Relaxed crystal structures

Y3Si4 (Cmcm), relaxed in r2SCAN+rVV10:
{"group": "Cmcm", "cell": {"a": 3.985, "b": 10.503, "c": 13.657}, "sites": [["Y", "4c", 0, 0.0228, 0.25], ["Y", "8f", 0, 0.3174, 0.0986], ["Si", "4a", 0, 0, 0], ["Si", "4c", 0, 0.7434, 0.25], ["Si", "8f", 0, 0.3946, 0.6066]]}

Rb3Cd4 (Cmcm), relaxed in r2SCAN+rVV10:
{"group": "Cmcm", "cell": {"a": 5.101, "b": 13.482, "c": 15.719}, "sites": [["Rb", "4c", 0, 0.0438, 0.25], ["Rb", "8f", 0, 0.2625, 0.6024], ["Cd", "4a", 0, 0, 0], ["Cd", "4c", 0, 0.3524, 0.25], ["Cd", "8f", 0, 0.4518, 0.0845]]}

Rb3Au4 (Cmcm), relaxed in r2SCAN+rVV10:
{"group": "Cmcm", "cell": {"a": 4.955, "b": 11.691, "c": 14.674}, "sites": [["Rb", "4c", 0, 0.038, 0.25], ["Rb", "8f", 0, 0.2658, 0.6025], ["Au", "4a", 0, 0, 0], ["Au", "4c", 0, 0.3518, 0.25], ["Au", "8f", 0, 0.4414, 0.0808]]}

Rb3Au4 (Cmcm), relaxed in PBEsol:
{"group": "Cmcm", "cell": {"a": 4.905, "b": 11.804, "c": 14.642}, "sites": [["Rb", "4c", 0, 0.0386, 0.25], ["Rb", "8f", 0, 0.2642, 0.6025], ["Au", "4a", 0, 0, 0], ["Au", "4c", 0, 0.3558, 0.25], ["Au", "8f", 0, 0.4428, 0.0807]]}

La3Sn4 (Cmcm), relaxed in r2SCAN+rVV10:
{"group": "Cmcm", "cell": {"a": 4.559, "b": 11.941, "c": 15.957}, "sites": [["La", "4c", 0, 0.0443, 0.25], ["La", "8f", 0, 0.3283, 0.0971], ["Sn", "4a", 0, 0, 0], ["Sn", "4c", 0, 0.7733, 0.25], ["Sn", "8f", 0, 0.3833, 0.6077]]}

Rb2Au3 (Immm), relaxed in r2SCAN+rVV10:
{"group": "Immm", "cell": {"a": 4.943, "b": 5.485, "c": 10.464}, "sites": [["Au", "2a", 0, 0, 0], ["Au", "4h", 0, 0.2468, 0.5], ["Rb", "4j", 0.5, 0, 0.3022]]}
